Relaxed structures from a DFT study of atomic Cl on the Pd(100) surface; 1.6 Cl atoms/nm²

They can include metastable forms, forms that only their symmetry keeps from distorting, and reference structures, such as a clean host or a free molecule. Many lattices were held, and may come from another functional. Learned potentials proposed many of the starting structures, and made any amorphous part.

A slab (1 Cl and 48 Pd atoms), relaxed in rev-vdW-DF2 with the first 16 atoms held:
49
Lattice="7.8173 0 0 0 7.8173 0 0 0 23.3" pbc="T T F"
Pd 0 0 5.5
Pd 3.909 0 5.5
Pd 1.954 1.954 5.5
Pd 5.863 1.954 5.5
Pd 0 3.909 5.5
Pd 3.909 3.909 5.5
Pd 1.954 5.863 5.5
Pd 5.863 5.863 5.5
Pd 1.954 0 7.454
Pd 5.863 0 7.454
Pd 0 1.954 7.454
Pd 3.909 1.954 7.454
Pd 1.954 3.909 7.454
Pd 5.863 3.909 7.454
Pd 0 5.863 7.454
Pd 3.909 5.863 7.454
Pd 3.908 -0.001 9.401
Pd 1.954 1.954 9.404
Pd 5.863 1.954 9.401
Pd 0.001 3.909 9.401
Pd 3.909 3.908 9.401
Pd 1.955 5.862 9.39
Pd 5.863 5.863 9.404
Pd 0.001 7.816 9.401
Pd 0.008 1.954 11.351
Pd 3.902 1.953 11.352
Pd 1.956 3.91 11.357
Pd 5.864 3.915 11.352
Pd 0.004 5.861 11.357
Pd 3.907 5.861 11.357
Pd 1.955 7.813 11.357
Pd 5.864 7.809 11.351
Pd 3.915 0.001 13.302
Pd 7.813 0.004 13.3
Pd 1.957 1.953 13.337
Pd 5.864 1.952 13.27
Pd 3.913 3.903 13.302
Pd 7.815 3.902 13.302
Pd 1.954 5.862 13.302
Pd 5.863 5.86 13.337
Pd 5.866 0.032 15.243
Pd 3.948 1.951 15.242
Pd 7.785 1.951 15.243
Pd 5.866 3.869 15.242
Pd 1.955 0.054 15.263
Pd 1.956 3.847 15.267
Pd 3.97 5.86 15.268
Pd 7.762 5.861 15.263
Cl 1.96 5.857 16.781

A slab (1 Cl and 48 Pd atoms), relaxed in rev-vdW-DF2 with the first 16 atoms held:
49
Lattice="7.8173 0 0 0 7.8173 0 0 0 23.3" pbc="T T F"
Pd 0 0 5.5
Pd 3.909 0 5.5
Pd 1.954 1.954 5.5
Pd 5.863 1.954 5.5
Pd 0 3.909 5.5
Pd 3.909 3.909 5.5
Pd 1.954 5.863 5.5
Pd 5.863 5.863 5.5
Pd 1.954 0 7.454
Pd 5.863 0 7.454
Pd 0 1.954 7.454
Pd 3.909 1.954 7.454
Pd 1.954 3.909 7.454
Pd 5.863 3.909 7.454
Pd 0 5.863 7.454
Pd 3.909 5.863 7.454
Pd 0 0 9.393
Pd 3.909 0 9.402
Pd 1.95 1.961 9.404
Pd 5.867 1.961 9.404
Pd 0 3.909 9.409
Pd 3.909 3.909 9.392
Pd 1.95 5.857 9.404
Pd 5.867 5.857 9.404
Pd 1.959 0 11.337
Pd 5.859 0 11.337
Pd 3.909 1.969 11.345
Pd 3.909 5.849 11.345
Pd 0 1.973 11.359
Pd 1.938 3.909 11.377
Pd 5.88 3.909 11.377
Pd 0 5.845 11.358
Pd 0 0 13.255
Pd 3.909 0 13.302
Pd 1.963 1.941 13.288
Pd 5.855 1.941 13.288
Pd 3.909 3.909 13.324
Pd 1.963 5.877 13.288
Pd 5.856 5.876 13.288
Cl 0.001 3.91 14.123
Pd 2.009 0.001 15.252
Pd 5.81 0 15.252
Pd 0.001 1.754 15.326
Pd 3.91 1.907 15.277
Pd 3.909 5.911 15.277
Pd 0.001 6.064 15.328
Pd 1.966 3.908 15.354
Pd 5.854 3.908 15.353
Pd 3.91 3.909 17.017

A slab (1 Cl and 48 Pd atoms), relaxed in rev-vdW-DF2 with the first 16 atoms held:
49
Lattice="7.8173 0 0 0 7.8173 0 0 0 23.3" pbc="T T F"
Pd 0 0 5.5
Pd 3.909 0 5.5
Pd 1.954 1.954 5.5
Pd 5.863 1.954 5.5
Pd 0 3.909 5.5
Pd 3.909 3.909 5.5
Pd 1.954 5.863 5.5
Pd 5.863 5.863 5.5
Pd 1.954 0 7.454
Pd 5.863 0 7.454
Pd 0 1.954 7.454
Pd 3.909 1.954 7.454
Pd 1.954 3.909 7.454
Pd 5.863 3.909 7.454
Pd 0 5.863 7.454
Pd 3.909 5.863 7.454
Pd 0.014 0.014 9.397
Pd 3.894 0.014 9.397
Pd 1.954 1.955 9.415
Pd 5.863 1.955 9.411
Pd 0.013 3.895 9.397
Pd 3.895 3.895 9.397
Pd 1.954 5.863 9.411
Pd 5.863 5.863 9.392
Pd 5.862 0.073 11.332
Pd 5.862 3.839 11.336
Pd 0.071 5.862 11.335
Pd 3.836 5.862 11.333
Pd 1.954 0.018 11.405
Pd 0.017 1.955 11.405
Pd 3.891 1.956 11.405
Pd 1.954 3.891 11.406
Cl 5.861 5.874 12.761
Pd 1.954 1.954 13.273
Pd 5.863 1.955 13.35
Pd 1.954 5.862 13.35
Pd 3.963 3.963 13.476
Pd 7.762 3.963 13.477
Pd 3.962 7.763 13.474
Pd 7.763 7.763 13.474
Pd 5.864 5.855 15.1
Pd 1.954 0.161 15.317
Pd 0.161 1.953 15.318
Pd 3.748 1.954 15.317
Pd 1.954 3.748 15.319
Pd 5.862 0.513 15.636
Pd 5.863 3.384 15.645
Pd 0.519 5.864 15.641
Pd 3.39 5.863 15.64

A slab (1 Cl and 48 Pd atoms), relaxed in rev-vdW-DF2 with the first 16 atoms held:
49
Lattice="7.8173 0 0 0 7.8173 0 0 0 23.3" pbc="T T F"
Pd 0 0 5.5
Pd 3.909 0 5.5
Pd 1.954 1.954 5.5
Pd 5.863 1.954 5.5
Pd 0 3.909 5.5
Pd 3.909 3.909 5.5
Pd 1.954 5.863 5.5
Pd 5.863 5.863 5.5
Pd 1.954 0 7.454
Pd 5.863 0 7.454
Pd 0 1.954 7.454
Pd 3.909 1.954 7.454
Pd 1.954 3.909 7.454
Pd 5.863 3.909 7.454
Pd 0 5.863 7.454
Pd 3.909 5.863 7.454
Pd 0.001 0 9.405
Pd 3.908 0 9.402
Pd 1.954 1.956 9.401
Pd 5.863 1.954 9.4
Pd 0 3.909 9.389
Pd 3.909 3.909 9.405
Pd 1.954 5.862 9.401
Pd 5.863 5.863 9.4
Pd 1.948 0 11.352
Pd 5.87 0 11.351
Pd 0 1.957 11.357
Pd 3.908 1.962 11.352
Pd 1.951 3.909 11.357
Pd 5.866 3.909 11.356
Pd 0 5.86 11.357
Pd 3.908 5.855 11.352
Pd 0 0 13.335
Pd 3.909 0 13.27
Pd 5.859 1.95 13.301
Pd 1.959 1.953 13.303
Pd 3.91 3.909 13.339
Pd 7.815 3.909 13.302
Pd 1.958 5.864 13.303
Pd 5.859 5.868 13.301
Pd 1.989 0 15.24
Pd 5.832 0.001 15.243
Pd 3.907 1.914 15.244
Pd 3.908 5.903 15.244
Pd 0.002 1.895 15.265
Pd 2.016 3.909 15.269
Pd 5.801 3.908 15.266
Pd 0.001 5.922 15.265
Cl 7.816 3.909 16.772
